Relaxed structures: amorphous SiO2/HfO2 with an oxide layer of 75% Al and 25% Th

Each slab has the added oxide between SiO2 below and HfO2 above. Learned potentials melted, quenched and relaxed it. DFT then relaxed only its middle, for up to 12 steps.

A slab (Al6Hf24O109Si24Th2), relaxed in r2SCAN:
165
Lattice="10.5 0 0 0 10.5 0 0 0 29" pbc="T T F"
O 7.549 8.555 5.283
O 10.416 8.448 5.42
O 9.002 6.321 5.464
O 5.518 10.246 5.627
O 6.22 2.295 5.814
Si 8.935 7.883 5.824
O 3.552 1.296 5.924
O 8.865 1.651 6.008
O 2.268 9.375 6.036
O 2.024 6.709 6.077
O 0.997 1.225 6.153
O 0.493 4.634 6.223
Si 5.123 1.172 6.305
O 8.237 4.099 6.274
Si 1.264 8.144 6.323
Si 6.49 9.203 6.362
Si 7.66 2.62 6.526
Si 9.44 5.14 6.492
Si 2.34 0.419 6.559
Si 1.809 5.321 6.943
Si 10.136 1.412 6.978
O 3.163 4.462 7.245
O 5.609 8.139 7.217
O 8.773 8.165 7.432
O 7.305 10.165 7.41
O 9.89 0.076 7.856
O 5.156 1.197 7.942
O 0.75 8.021 7.872
O 10.246 2.674 8.006
O 9.471 5.821 7.97
O 7.465 2.416 8.131
Si 8.641 9.618 8.134
O 2.434 0.303 8.168
O 1.423 5.681 8.496
O 5.323 3.706 8.643
Si 4.047 4.688 8.637
O 4.529 6.225 8.649
Si 0.167 6.698 8.669
Si 5.025 7.752 8.693
Si 6.013 2.256 8.839
O 3.753 8.69 9.11
Si 2.874 9.983 9.499
Si 10.401 2.735 9.653
O 8.415 9.383 9.707
O 6.216 7.888 9.773
O 3.235 4.497 9.978
O 1.479 2.511 10.052
O 10.421 7.108 10.165
O 10.051 4.197 10.316
O 3.825 0.39 10.406
O 5.949 1.868 10.403
O 1.581 9.595 10.414
O 9.513 1.682 10.569
Si 7.34 8.614 10.661
Si 2.487 3.465 10.922
Si 4.645 1.417 11.294
O 8.208 7.485 11.524
Si 9.804 7.248 11.623
O 3.64 2.638 11.664
O 6.807 9.537 11.825
Si 0.015 4.416 11.887
O 1.632 4.355 11.967
Si 1.174 9.673 11.988
Si 9.755 1.59 12.209
O 10.434 8.591 12.295
O 0.57 0.639 12.373
O 10 5.852 12.424
O 5.048 0.812 12.696
O 9.973 3.132 12.703
O 2.417 9.36 12.927
O 8.668 1.029 13.281
Th 7.683 9.104 13.854
O 6.638 6.902 14.106
Si 5.156 1.085 14.278
O 5.351 2.668 14.565
Al 2.78 9.547 14.594
O 6.428 0.228 14.758
O 3.729 0.555 14.953
O 2.448 3.161 15.005
Al 8.053 6.071 15.017
O 9.024 7.506 14.952
Al 8.851 1.16 15.081
O 1.17 7.384 15.18
O 8.975 4.648 15.29
O 3.755 8.314 15.379
O 9.243 9.965 15.368
Hf 4.113 3.877 15.481
O 10.262 2.073 15.647
O 1.402 9.921 15.633
Hf 5.434 7.216 15.665
Al 10.393 8.494 15.682
O 3.814 5.84 15.78
Al 2.557 7.088 16.064
O 7.805 2.097 16.222
Th 1.809 1.555 16.329
O 6.749 5.704 16.292
O 6.695 8.63 16.251
Hf 9.379 3.561 16.817
O 4.112 3.184 17.279
O 0.822 3.564 17.544
O 10.398 8.093 17.518
O 2.427 7.422 17.831
O 5.421 0.261 17.88
O 5.279 7.215 17.863
Hf 7.006 1.73 18.015
O 0.852 0.171 18.078
O 8.925 5.315 18.128
Hf 6.598 9.029 18.18
O 6.513 3.719 18.265
Hf 6.958 5.703 18.26
Al 1.36 8.937 18.357
O 8.88 2.231 18.543
O 7.987 10.402 18.636
O 7.803 7.502 18.957
Hf 9.748 7.048 19.139
Hf 4.627 3.665 19.225
Hf 9.848 0.562 19.317
O 3.115 5.103 19.263
Hf 3.896 7.196 19.318
O 2.917 9.255 19.287
O 3.07 2.183 19.357
Hf 1.469 3.815 19.361
Hf 4.111 0.373 19.459
O 5.648 1.903 19.843
O 0.48 5.539 19.838
O 5.547 5.567 19.817
O 0.205 8.895 19.829
O 5.376 8.972 19.846
O 0.489 2.092 19.946
O 4.319 0.259 21.492
O 9.57 0.257 21.484
O 4.314 3.762 21.494
O 9.567 3.765 21.484
O 4.316 7.259 21.493
O 9.567 7.258 21.484
O 1.597 0.254 21.683
O 6.844 0.257 21.685
O 1.594 3.754 21.686
O 6.841 3.758 21.689
O 1.594 7.254 21.688
O 6.843 7.257 21.689
Hf 0.484 2.003 21.968
Hf 5.731 2.006 21.977
Hf 0.481 5.504 21.971
Hf 5.729 5.508 21.979
Hf 0.484 9.003 21.968
Hf 5.732 9.007 21.977
Hf 3.067 0.253 23.075
Hf 8.32 0.255 23.069
Hf 3.065 3.753 23.078
Hf 8.319 3.757 23.071
Hf 3.066 7.253 23.078
Hf 8.32 7.255 23.073
O 4.362 2.007 23.449
O 9.614 2.009 23.438
O 9.613 5.509 23.445
O 4.362 9.006 23.449
O 9.614 9.005 23.44
O 1.92 2.002 23.499
O 7.175 2.006 23.499
O 1.919 5.502 23.501
O 4.36 5.508 23.452
O 7.172 5.507 23.502
O 1.92 9.005 23.499
O 7.174 9.008 23.5

A slab (Al6Hf24O109Si24Th2), relaxed in r2SCAN:
165
Lattice="10.5 0 0 0 10.5 0 0 0 29" pbc="T T F"
O 5.884 4.93 5.38
O 6.747 2.186 5.466
O 7.482 9.965 5.532
O 4.007 6.961 5.665
O 6.456 7.503 5.678
O 4.28 2.982 5.829
O 2.395 1.121 5.948
O 2.08 8.963 5.872
Si 5.82 3.424 6.036
O 1.711 3.65 6.032
O 1.597 6.34 6.002
Si 5.43 6.338 6.107
Si 7.099 0.85 6.332
Si 7.484 8.54 6.344
Si 2.645 7.499 6.354
O 8.898 7.745 6.391
Si 2.865 2.581 6.469
O 9.919 5.189 6.451
Si 1.023 4.974 6.643
Si 1.762 10.338 6.703
O 0.201 0.15 7.032
O 5.765 0.5 7.232
Si 9.241 6.435 7.281
O 8.332 1.097 7.352
O 6.34 3.605 7.577
O 5.428 6.012 7.723
O 7.07 8.876 7.892
O 7.943 5.783 7.972
O 2.886 7.628 7.958
O 3.097 2.569 8.068
O 2.472 10.2 8.146
Si 9.657 0.679 8.163
O 1.308 4.886 8.245
Si 6.574 5.019 8.359
O 10.321 6.966 8.402
Si 6.027 9.979 8.483
Si 3.154 8.936 8.88
O 10.076 2.051 8.957
O 4.735 9.194 9.011
Si 0.605 5.862 9.338
O 9.634 10.073 9.408
O 6.636 0.251 9.736
Si 2.892 2.949 9.675
O 3.721 4.32 9.715
O 9.978 4.835 9.921
Si 10.191 3.223 10.04
O 6.597 4.911 9.969
O 1.319 3.074 10.345
O 2.574 8.722 10.361
O 1.527 6.393 10.532
O 3.649 1.929 10.693
O 8.649 3.016 10.793
O 4.233 6.728 10.936
Al 4.577 5.023 10.998
Si 9.561 9.949 11.024
Si 7.403 4.011 11.15
Si 2.748 7.303 11.159
Si 6.734 10.353 11.304
O 8.287 0.21 11.632
O 5.945 3.498 11.706
O 9.423 8.426 11.672
O 6.376 8.816 11.675
O 0.298 0.144 11.866
Al 4.827 2.115 11.95
O 5.858 0.79 12.222
O 7.986 5.115 12.161
O 3.667 4.658 12.447
O 2.478 7.621 12.728
Si 9.139 8.225 13.274
Al 6.123 8.589 13.36
Si 0.479 0.008 13.465
O 4.138 2.211 13.602
Si 8.583 5.178 13.656
O 2.107 10.345 13.729
O 9.218 6.686 13.754
Al 2.983 8.748 13.878
O 7.813 8.93 13.947
O 9.651 4.036 14.043
O 10.324 9.104 14.03
O 4.642 9.459 13.964
Hf 3.158 4.015 14.118
O 10.336 1.119 14.45
Al 3.199 1.064 14.504
O 7.325 4.955 14.649
O 5.705 7.405 14.635
O 2.089 2.367 14.965
O 1.508 4.862 14.953
Hf 0.239 3.072 15.364
O 4.131 5.038 15.492
O 2.876 8.24 15.607
Hf 5.997 5.787 15.794
O 3.619 0.21 15.944
Hf 4.937 8.96 16.045
Th 8.786 10.348 16.21
O 9.158 2.242 16.461
Th 2.285 6.091 16.714
O 7.563 6.747 16.735
O 6.783 9.216 16.774
O 0.281 9.431 16.944
O 10.412 6.69 17.056
O 5.034 7.215 17.212
O 6.69 1.284 17.341
O 1.005 3.829 17.31
O 6.23 4.251 17.333
Hf 2.273 9.818 17.282
Si 8.897 6.399 17.506
O 1.621 1.245 17.683
Hf 7.745 2.907 17.813
O 8.852 4.853 18.003
O 2.138 7.904 18.08
O 4.281 9.771 18.059
Al 2.465 2.854 18.158
O 3.294 4.599 18.242
O 9.019 0.081 18.36
Hf 6.547 7.872 18.527
O 4.081 2.292 18.666
O 8.717 7.512 18.731
Hf 5.444 0.758 18.84
Hf 0.294 7.998 18.898
Hf 5.13 4.297 19.028
Hf 0.049 1.017 19.068
Hf 0.014 4.303 19.083
O 9.278 2.67 19.195
O 6.495 2.736 19.508
O 0.883 6.109 19.489
O 6.253 6.073 19.455
O 6.543 9.628 19.532
O 1.132 9.774 19.499
O 1.353 2.793 19.592
O 0.005 0.926 21.164
O 5.256 0.923 21.166
O 0.001 4.413 21.174
O 5.252 4.413 21.168
O 0.003 7.912 21.163
O 5.254 7.913 21.161
O 2.529 0.916 21.355
O 7.779 0.92 21.362
O 2.526 4.412 21.368
O 7.777 4.417 21.371
O 2.525 7.91 21.352
O 7.777 7.918 21.359
Hf 1.414 9.664 21.641
Hf 6.664 9.668 21.649
Hf 1.409 2.663 21.654
Hf 6.661 2.667 21.656
Hf 1.409 6.161 21.653
Hf 6.661 6.166 21.651
Hf 3.995 0.913 22.745
Hf 9.249 0.917 22.749
Hf 3.994 7.911 22.74
Hf 9.245 7.916 22.746
Hf 3.997 4.411 22.751
Hf 9.245 4.416 22.757
O 0.037 2.663 23.128
O 5.285 2.665 23.125
O 0.036 6.168 23.125
O 5.285 6.165 23.117
O 0.037 9.668 23.108
O 5.285 9.664 23.113
O 2.846 2.659 23.18
O 8.098 2.666 23.184
O 2.847 6.166 23.177
O 8.096 6.171 23.179
O 2.846 9.661 23.166
O 8.098 9.667 23.177

A slab (Al6Hf24O109Si24Th2), relaxed in r2SCAN:
165
Lattice="10.5 0 0 0 10.5 0 0 0 29" pbc="T T F"
O 0.84 8.941 5.308
O 9.098 7.178 5.55
O 5.346 7.885 5.627
O 3.725 9.862 5.571
O 8.989 4.465 5.812
O 6.382 10.398 5.761
O 1.665 0.791 5.874
O 8.192 1.866 5.967
O 2.261 3.598 6.039
O 4.191 5.452 6.003
O 6.791 5.821 6.027
Si 2.143 9.735 6.012
Si 9.937 8.491 6.087
Si 5.168 9.394 6.194
O 8.937 9.77 6.176
Si 8.383 5.905 6.297
Si 5.375 6.476 6.425
Si 7.77 0.373 6.475
Si 1.586 2.216 6.637
Si 9.028 3.075 6.664
O 0.037 2.566 6.843
Si 2.922 4.879 6.831
O 1.899 6.135 7.07
O 2.336 8.826 7.373
O 10.449 7.977 7.541
Si 1.474 7.513 7.849
O 5.347 9.317 7.823
O 8.534 5.994 7.922
O 2.355 1.893 8.023
O 5.153 6.781 8.022
O 7.542 0.557 8.071
O 8.458 3.424 8.162
O 3.437 4.273 8.262
Si 5.214 8.133 8.938
Si 8.52 4.809 9.032
Si 2.932 2.97 9.076
O 1.521 7.416 9.462
Si 7.204 10.209 9.454
O 10.102 4.748 9.569
O 6.652 8.648 9.602
O 4.158 2.152 9.694
O 4.174 7.994 10.124
O 1.885 3.483 10.177
O 8.628 10.135 10.175
O 6.211 0.664 10.32
O 7.695 4.954 10.394
O 0.739 9.907 10.465
Si 0.61 4.311 10.729
Si 1.083 8.301 10.748
Si 4.75 1.153 10.789
O 3.845 10.358 11.149
Si 9.768 9.734 11.202
O 10.075 8.096 11.413
Si 3.807 8.778 11.504
O 0.997 5.589 11.622
O 10.389 3.207 11.756
O 2.299 8.292 11.831
O 4.764 2.083 12.106
Hf 7.838 5.21 12.393
O 6.889 6.867 12.444
O 9.471 0.023 12.567
O 4.803 8.468 12.733
O 6.679 3.761 12.946
Si 0.437 2.77 13.231
Al 1.623 5.684 13.234
Si 5.759 2.489 13.288
O 6.769 1.156 13.412
O 3.26 6.14 13.415
Si 6.041 7.719 13.509
Al 8.59 1.041 13.577
O 1.472 3.95 13.722
O 1.345 1.557 13.754
O 9.442 2.533 13.977
O 8.967 5.433 14.026
O 6.867 8.876 14.243
O 4.856 2.672 14.609
O 0.799 6.332 14.614
O 5.524 6.625 14.632
Al 6.664 10.453 14.848
Si 3.892 6.413 14.853
Si 10.03 5.601 15.242
O 8.183 0.723 15.313
Th 2.724 2.599 15.314
O 3.515 7.884 15.495
O 2.54 0.192 15.624
O 3.753 4.986 15.702
O 5.242 0.106 15.808
O 10.424 4.065 15.901
Al 3.8 9.532 15.897
O 7.545 4.021 16.019
O 0.138 8.729 15.969
Hf 8.853 2.577 16.104
Al 0.909 10.241 16.1
O 0.042 1.188 16.508
O 9.771 6.232 16.763
Th 5.643 4.521 17.073
O 4.309 2.468 17.375
O 7.064 2.106 17.584
O 1.705 2.778 17.697
O 6.87 6.449 17.716
Hf 0.354 7.817 17.661
O 4.088 9.488 17.678
O 1.674 6.203 17.765
O 4.357 6.416 17.75
O 6.745 9.622 17.844
Hf 5.453 0.816 17.893
Hf 0.45 4.566 17.94
O 1.267 9.875 17.903
O 9.62 2.893 18.121
Al 0.375 1.291 18.293
Hf 5.481 7.941 18.261
O 9.216 8.074 18.831
O 9.346 0.699 19.131
Hf 3.06 2.736 19.237
O 4.178 4.394 19.243
Hf 8.027 2.527 19.302
O 9.713 5.245 19.266
Hf 3.037 6.16 19.284
Hf 8.08 6.238 19.274
Hf 2.756 9.673 19.32
Hf 8.096 9.678 19.322
O 4.071 0.881 19.401
O 7.079 4.353 19.554
O 1.505 1.086 19.742
O 1.663 4.403 19.729
O 1.53 7.963 19.68
O 4.091 7.992 19.717
O 6.766 0.915 19.778
O 6.824 7.941 19.84
O 2.718 2.691 21.419
O 7.967 2.702 21.41
O 2.72 6.197 21.417
O 7.97 6.188 21.41
O 2.716 9.693 21.418
O 7.964 9.69 21.41
O 0.193 2.695 21.605
O 5.44 2.695 21.605
O 0.196 6.196 21.61
O 5.443 6.194 21.603
O 0.19 9.695 21.604
O 5.439 9.695 21.606
Hf 1.31 0.945 21.901
Hf 6.556 0.945 21.893
Hf 1.312 4.445 21.901
Hf 6.563 4.444 21.896
Hf 1.312 7.946 21.902
Hf 6.559 7.945 21.892
Hf 3.978 2.693 23.001
Hf 9.225 2.694 22.994
Hf 3.98 6.193 22.999
Hf 9.225 6.192 22.996
Hf 3.975 9.693 23.001
Hf 9.223 9.693 22.993
O 2.684 0.943 23.372
O 5.126 0.944 23.425
O 7.933 0.946 23.358
O 10.373 0.944 23.422
O 2.689 4.446 23.371
O 5.131 4.444 23.423
O 7.936 4.446 23.371
O 10.377 4.442 23.424
O 2.686 7.946 23.374
O 5.129 7.943 23.422
O 7.934 7.942 23.362
O 10.375 7.946 23.426

A slab (Al6Hf24O109Si24Th2), relaxed in r2SCAN:
165
Lattice="10.5 0 0 0 10.5 0 0 0 29" pbc="T T F"
O 9.739 0.756 5.314
O 1.187 9.284 5.444
O 9.006 8.667 5.642
O 8.738 3.546 5.741
O 8.251 6.157 5.726
Si 10.173 9.781 5.9
O 3.973 8.956 6.043
O 2.245 6.961 6.101
O 6.047 0.08 6.159
Si 9.345 2.083 6.225
O 3.972 4.904 6.25
O 5.645 2.652 6.251
O 6.487 8.022 6.312
Si 2.411 8.58 6.316
Si 8.047 7.609 6.439
Si 8.325 4.835 6.663
Si 5.438 9.182 6.718
O 3.032 2.526 6.769
O 0.265 2.458 6.891
Si 4.377 3.445 6.882
Si 6.451 1.424 6.963
Si 2.793 5.747 7.029
O 8.058 1.578 7.085
Si 1.647 2.975 7.523
O 1.712 4.614 7.501
O 6.914 4.845 7.509
O 10.213 9.863 7.521
O 9.506 5.06 7.775
O 2.159 9.079 7.851
O 8.411 7.379 8.048
O 3.34 6.514 8.342
O 4.755 3.789 8.443
O 0.404 7.352 8.445
O 5.422 9.258 8.362
O 5.941 1.275 8.496
Si 0.667 8.96 8.465
Si 9.608 6.411 8.674
Si 6.05 4.673 8.89
O 1.731 2.239 8.952
Si 6.005 10.361 9.356
O 5.471 5.954 9.655
Si 3.881 6.299 9.848
O 6.922 3.761 9.878
O 0.601 9.452 9.99
O 7.509 10.236 9.983
O 2.787 5.202 10.33
O 9.353 6.137 10.279
Si 1.825 2.07 10.54
O 2.863 0.853 10.627
O 5.061 10.043 10.619
O 0.422 1.43 11.009
O 5.178 1.994 11.091
O 3.938 7.321 11.114
Si 6.529 2.889 11.182
Si 0.418 10.346 11.305
Si 7.909 0.342 11.443
Si 4.261 0.7 11.377
O 7.851 1.956 11.388
O 2.225 3.189 11.638
Si 2.153 4.809 11.763
Si 9.754 6.089 11.885
O 9.367 10.209 11.854
O 0.584 5.154 11.962
O 6.134 3.87 12.343
O 10.023 7.5 12.569
O 1.262 9.886 12.592
Si 4.086 6.87 12.707
O 7.03 10.403 12.694
O 3.941 0.256 12.879
O 8.611 5.36 12.939
O 3.045 5.588 12.885
O 5.596 6.429 13.133
Al 6.745 5.1 13.291
O 3.661 8.191 13.569
Al 2.606 9.685 13.802
Th 9.722 9.143 14.099
O 7.604 8.22 14.349
Th 5.653 9.79 14.279
O 7.37 4.01 14.674
Al 8.999 4.705 14.687
O 10.234 3.568 15.016
O 1.291 9.441 15.105
O 3.507 10.392 15.235
O 2.307 3.198 15.439
O 9.006 0.041 15.581
O 6.041 1.123 15.679
Al 6.786 2.76 15.844
O 8.922 5.976 15.886
Hf 7.169 7.354 16.031
Si 0.832 3.148 16.092
O 5.64 6.183 16.086
Al 3.743 3.038 16.37
O 5.374 3.596 16.434
O 5.931 8.979 16.363
Hf 2.14 10.496 16.729
O 0.65 1.67 16.82
O 7.946 2.378 17.131
O 3.673 1.544 17.31
Hf 5.453 0.199 17.527
Hf 9.176 0.471 17.521
O 0.699 4.135 17.466
O 8.41 7.793 17.518
O 3.664 9.55 17.747
O 0.413 9.727 17.701
O 3.411 4.133 17.767
Hf 5.251 5.407 17.844
O 7.347 4.882 18.008
O 7.4 10.249 18.033
Hf 9.218 5.825 18.093
O 0.702 6.583 18.235
Al 2.042 5.356 18.279
O 3.423 6.5 18.353
O 5.871 7.147 18.797
O 5.712 1.775 18.919
Hf 7.476 3.1 19.023
O 9.28 1.804 19.139
Hf 3.976 8.237 19.22
Hf 0.258 8.35 19.228
Hf 7.44 8.481 19.218
Hf 3.89 2.698 19.266
Hf 0.486 2.841 19.282
O 2.112 1.751 19.431
O 5.479 4.193 19.63
O 9.264 4.294 19.577
O 5.562 9.537 19.637
O 9.034 7.029 19.662
O 2.112 8.967 19.743
O 9.186 9.602 19.689
O 1.96 4.387 19.759
O 0.348 3.089 21.332
O 3.873 3.09 21.335
O 7.361 3.087 21.338
O 0.363 8.339 21.33
O 3.883 8.341 21.328
O 7.373 8.338 21.333
O 0.364 0.367 21.523
O 3.868 0.368 21.521
O 7.367 0.368 21.53
O 0.365 5.615 21.53
O 3.871 5.616 21.531
O 7.367 5.617 21.536
Hf 2.115 4.508 21.815
Hf 5.618 4.503 21.824
Hf 9.113 4.502 21.821
Hf 2.117 9.758 21.808
Hf 5.619 9.754 21.811
Hf 9.114 9.753 21.814
Hf 0.36 1.84 22.915
Hf 3.865 1.839 22.916
Hf 7.363 1.84 22.923
Hf 0.369 7.092 22.916
Hf 3.873 7.094 22.916
Hf 7.371 7.094 22.922
O 2.114 0.699 23.333
O 5.61 0.694 23.339
O 9.115 0.694 23.341
O 2.107 3.139 23.282
O 5.612 3.136 23.3
O 9.106 3.137 23.299
O 5.618 5.948 23.347
O 9.122 5.947 23.345
O 2.119 5.952 23.339
O 2.124 8.392 23.279
O 5.623 8.39 23.291
O 9.119 8.389 23.293

A slab (Al6Hf24O109Si24Th2), relaxed in r2SCAN:
165
Lattice="10.5 0 0 0 10.5 0 0 0 29" pbc="T T F"
O 8.508 2.124 5.496
O 2.84 7.321 5.547
O 8 7.351 5.507
O 0.157 7.94 5.464
O 0.565 1.267 5.651
O 5.884 2.443 5.736
O 5.411 6.386 5.711
O 2.162 9.77 5.661
O 3.276 1.653 5.867
O 7.429 4.682 5.865
O 9.048 9.944 5.862
Si 1.643 8.293 6.044
Si 9.534 1 6.129
Si 9.2 8.319 6.113
Si 7.337 3.072 6.17
Si 6.974 6.236 6.183
Si 1.981 0.748 6.276
Si 3.934 6.487 6.406
O 3.195 5.057 6.631
Si 4.66 1.943 6.686
O 4.979 0.571 7.501
O 1.437 8.235 7.641
O 9.583 1.3 7.733
O 9.196 7.953 7.716
O 7.467 2.858 7.778
O 4.41 3.12 7.775
O 7.012 6.582 7.784
O 4.149 7.168 7.847
O 1.915 0.639 7.922
Si 3.121 4.091 7.919
O 1.792 3.168 8.051
O 7.395 0.229 8.348
Si 8.22 1.629 8.536
Si 8.152 7.243 8.744
Si 5.835 0.018 8.754
Si 1.863 1.843 9.013
O 8.945 5.861 9.038
Si 1.396 7.98 9.238
O 5.396 9.035 9.173
O 3.209 4.904 9.323
Si 4.371 7.783 9.292
O 0.963 6.452 9.612
O 2.901 8.267 9.811
O 5.646 1.045 9.981
O 3.225 1.988 9.971
O 0.25 8.89 10.015
O 0.758 1.535 10.142
O 8.578 2.025 10.056
Si 10.118 5.702 10.1
O 10.262 4.115 10.249
O 5 6.574 10.169
O 7.793 7.909 10.153
O 5.249 3.739 10.363
Si 4.306 5.118 10.501
Si 4.715 2.194 10.627
Si 9.147 3.209 11.02
O 9.502 6.333 11.473
Si 0.034 9.083 11.622
O 7.906 3.884 11.717
Si 8.216 7.336 11.654
Si 0.631 1.399 11.759
O 10.053 0.148 12.012
O 4.084 5.136 12.081
O 5.019 1.978 12.221
O 10.185 2.658 12.237
O 9.09 8.587 12.308
O 1.41 8.735 12.298
O 1.972 1.015 12.497
O 6.95 6.879 12.495
Th 6.157 4.537 12.988
O 4.222 9.705 12.993
Al 2.481 9.894 13.085
Al 5.385 0.509 13.167
O 6.918 10.11 13.234
Al 8.63 10.328 13.5
O 8.311 4.905 14.195
O 9.027 1.361 14.334
Th 5.621 8.121 14.521
Hf 9.472 3.328 14.627
O 1.771 9.831 14.676
O 4.07 3.257 14.787
O 5.74 5.917 14.75
O 5.231 0.912 14.887
O 6.611 3.257 14.938
O 9.444 9.482 14.85
O 0.587 4.634 15.04
O 0.83 2.15 15.069
O 3.442 7.947 15.136
Si 5.341 2.413 15.433
O 7.665 7.492 15.382
Hf 2.258 3.492 15.485
O 0.691 7.502 15.547
Hf 0.078 0.441 15.757
Al 9.344 7.986 15.807
Si 2.01 8.541 15.789
Hf 7.496 5.456 15.964
Al 0.69 5.839 16.388
O 8.82 3.663 16.465
O 9.389 6.325 16.612
O 2.48 5.165 16.671
O 1.36 9.768 16.897
O 5.47 8.038 16.983
O 5.223 2.341 17.084
O 2.494 2.505 17.237
O 5.821 5.173 17.242
O 2.405 7.706 17.297
O 9.578 1.121 17.375
Hf 4.081 6.563 17.507
O 9.253 8.696 17.489
Al 3.85 1.492 17.904
O 0.412 5.024 18.095
O 3.895 10.315 18.341
Hf 9.212 3.437 18.46
O 8.132 5.145 18.55
Hf 9.184 6.864 18.642
Hf 5.702 3.815 18.709
Hf 2.094 3.983 18.722
Hf 5.773 9.086 18.703
O 7.154 10.434 18.716
Hf 2.014 9.142 18.769
Hf 9.174 10.228 18.779
O 3.889 5.054 18.882
O 7.421 2.708 19.146
O 0.504 2.76 19.242
O 7.438 7.739 19.226
O 4.065 7.768 19.206
O 4.03 2.568 19.262
O 0.49 7.615 19.26
O 0.583 10.364 19.309
O 2.223 3.792 20.85
O 5.721 3.799 20.847
O 9.222 3.793 20.845
O 2.224 9.041 20.849
O 5.722 9.048 20.845
O 9.219 9.044 20.846
O 2.221 1.264 21.041
O 5.721 1.271 21.039
O 9.222 1.267 21.041
O 2.221 6.513 21.043
O 5.721 6.521 21.046
O 9.222 6.516 21.036
Hf 0.473 2.381 21.331
Hf 3.971 2.384 21.331
Hf 7.472 2.385 21.328
Hf 0.472 7.63 21.328
Hf 3.97 7.633 21.333
Hf 7.472 7.635 21.329
Hf 2.221 5.044 22.434
Hf 5.721 5.048 22.434
Hf 9.221 5.046 22.428
Hf 2.221 10.294 22.433
Hf 5.721 10.298 22.429
Hf 9.22 10.295 22.431
O 0.471 3.75 22.802
O 3.972 3.752 22.805
O 7.472 3.753 22.802
O 0.47 9 22.799
O 3.972 9.002 22.806
O 7.471 9.003 22.804
O 0.471 0.942 22.86
O 3.97 0.944 22.857
O 7.47 0.945 22.854
O 0.468 6.193 22.857
O 3.969 6.193 22.861
O 7.474 6.195 22.856

A slab (Al6Hf24O109Si24Th2), relaxed in r2SCAN:
165
Lattice="10.5 0 0 0 10.5 0 0 0 29" pbc="T T F"
O 2.934 7.616 5.214
O 2.021 5.082 5.367
O 2.283 10.496 5.582
O 10.009 3.853 5.733
O 4.697 5.555 5.772
Si 3.159 6.142 5.898
O 1.854 2.555 5.987
O 7.084 4.106 5.988
Si 2.674 8.983 6.096
Si 1.091 3.98 6.166
O 6.705 0.15 6.346
O 9.384 10.019 6.543
Si 2.622 1.268 6.566
O 4.266 1.364 6.553
Si 8.585 3.684 6.579
Si 6.032 5.204 6.662
O 4.204 9.258 6.673
O 8.49 2.088 6.923
O 6.965 6.523 6.915
O 1.292 8.655 6.927
Si 5.177 0.056 6.953
Si 8.154 0.487 7.074
O 9.471 7.399 7.146
Si 10.236 8.835 7.338
O 2.877 6.383 7.485
O 1.141 4.42 7.732
O 8.774 4.814 7.759
Si 8.352 6.4 7.778
O 2.164 1.002 8.125
O 5.543 4.683 8.136
Si 2.068 5.465 8.548
O 5.476 10.496 8.516
O 8.065 0.122 8.652
O 4.049 2.533 8.914
O 10.206 9.215 8.919
Si 4.61 4.005 9.283
O 7.939 6.856 9.264
Si 2.932 1.509 9.456
O 3.243 4.851 9.487
O 1.06 6.206 9.565
Si 9.333 10.381 9.658
O 9.887 1.432 9.85
Si 5.108 10.289 10.063
O 3.556 0.238 10.214
O 10.232 4.084 10.399
O 5.224 8.739 10.448
O 1.993 2.19 10.588
O 5.448 3.762 10.624
Si 9.545 2.687 10.832
Si 0.265 5.559 10.819
Si 7.993 6.641 10.863
O 7.97 2.826 11.035
O 9.217 9.749 11.139
O 5.941 0.673 11.158
O 9.545 6.512 11.216
O 7.321 5.295 11.367
Si 6.767 3.815 11.554
O 7.31 7.836 11.682
Si 1.379 1.552 11.93
Si 5.729 8.164 11.885
O 1.088 10.486 11.869
O 10.393 2.295 12.229
O 1.177 5.546 12.173
O 4.893 6.861 12.22
Si 10.343 9.503 12.307
O 0.649 8.098 12.374
Si 5.958 0.476 12.798
O 5.597 9.381 12.989
O 6.416 3.461 13.069
Si 1.189 6.821 13.187
O 2.022 1.98 13.329
O 7.321 0.945 13.462
O 4.738 1.316 13.562
Al 4.329 6.31 13.738
O 9.581 9.847 13.673
O 2.662 6.988 13.896
O 4.083 4.552 13.971
Al 0.419 2.577 14.179
Al 5.096 3.037 14.19
O 9.224 3.198 14.447
Al 7.779 2.14 14.642
O 0.364 6.666 14.59
O 1.196 4.013 14.83
O 1.411 9.434 14.789
O 5.296 6.975 14.984
Th 2.962 0.5 15.14
Al 2.868 4.19 15.225
O 0.705 1.286 15.392
O 6.298 2.69 15.541
O 7.948 6.04 15.478
Hf 9.981 10.168 15.566
O 3.76 2.729 15.664
Hf 1.793 7.767 15.835
Th 9.78 4.988 15.873
O 8.567 1.215 15.959
O 3.476 8.866 16.093
Hf 6.697 7.26 16.246
O 7.887 8.86 16.438
O 2.986 5.393 16.461
O 0.043 8.518 16.613
O 4.304 0.593 17.08
Hf 5.3 2.267 17.308
O 8.37 4.076 17.485
O 0.209 3.213 17.645
Hf 8.82 2.029 17.791
O 2.196 7.312 17.841
O 5.042 7.279 17.88
O 9.663 0.077 17.971
O 9.949 6.455 17.968
Hf 9.029 8.487 18.087
Hf 3.62 9.249 18.066
O 1.955 10.266 18.144
Hf 3.774 5.718 18.235
O 6.922 1.788 18.313
O 7.538 6.841 18.263
O 4.902 4.014 18.367
Al 8.532 5.346 18.716
O 5.357 9.659 19.079
Hf 0.978 6.906 19.435
Hf 0.604 0.166 19.525
Hf 0.709 3.472 19.516
O 2.248 5.128 19.496
O 0.113 8.646 19.487
Hf 6.177 7.809 19.589
O 7.808 9.068 19.741
O 1.859 1.85 19.849
O 9.683 1.94 19.81
O 3.069 8.276 19.871
O 4.666 1.816 19.982
O 7.506 4.642 19.974
O 10.005 5.172 19.977
Hf 5.728 3.741 20.44
O 4.813 5.811 20.442
Hf 5.838 0.319 20.702
O 6.844 2.183 21.149
O 7.363 7.015 21.118
O 5.361 8.527 21.327
O 1.833 10.336 21.326
O 9.844 10.311 21.449
O 1.469 3.691 21.451
O 1.687 6.951 21.465
Hf 3.045 1.699 21.587
Hf 8.65 1.557 21.74
O 4.093 3.518 21.74
Hf 8.684 5.379 21.705
O 9.73 7.169 21.703
Hf 2.987 5.312 21.765
Hf 3.276 8.736 21.774
O 9.339 3.475 21.944
O 4.272 0.16 22.012
Hf 8.346 8.679 22.11
O 7.343 10.473 22.108
O 6.774 4.892 22.485
Hf 5.901 6.756 22.564
O 3.906 6.903 22.826
Hf 0.652 10.409 23.038
Hf 0.476 3.524 23.145
Hf 0.59 7.062 23.164
O 1.864 1.741 23.25
O 9.86 1.559 23.432
O 1.945 8.787 23.404
O 1.856 5.167 23.473
O 9.88 5.35 23.485
O 7.176 7.882 23.515
O 9.918 8.819 23.589
